Relaxed crystal structures

GaIr2O6 (P321), relaxed in r2SCAN:
{"group": "P321", "cell": {"a": 8.649, "c": 4.251}, "sites": [["Ga", "1a", 0, 0, 0], ["Ga", "2d", "1/3", "2/3", 0.4941], ["Ir", "3e", 0.3465, 0, 0], ["Ir", "3f", 0.6804, 0, 0.5], ["O", "6g", 0.103, 0.221, 0.2366], ["O", "6g", 0.1133, 0.572, 0.2524], ["O", "6g", 0.2164, 0.4465, 0.7359]]}

BaIrO3 (C2/c), relaxed in r2SCAN:
{"group": "C2/c", "cell": {"a": 5.76, "b": 9.903, "c": 14.415, "beta": 91.91}, "sites": [["Ba", "4e", 0, 0.0039, 0.25], ["Ba", "8f", 0.0099, 0.3335, 0.5937], ["Ir", "4a", 0, 0, 0], ["Ir", "8f", 0.0102, 0.335, 0.1546], ["O", "4e", 0, 0.4858, 0.25], ["O", "8f", 0.0465, 0.1551, 0.0872], ["O", "8f", 0.2021, 0.0888, 0.9076], ["O", "8f", 0.2197, 0.4098, 0.4428], ["O", "8f", 0.2765, 0.2367, 0.7425]]}

TiIrO4 (Cmmm), relaxed in r2SCAN:
{"group": "Cmmm", "cell": {"a": 6.424, "b": 6.46, "c": 3.064}, "sites": [["Ti", "2a", 0, 0, 0], ["Ir", "2c", 0.5, 0, 0.5], ["O", "4h", 0.1927, 0, 0.5], ["O", "4i", 0, 0.3055, 0]]}
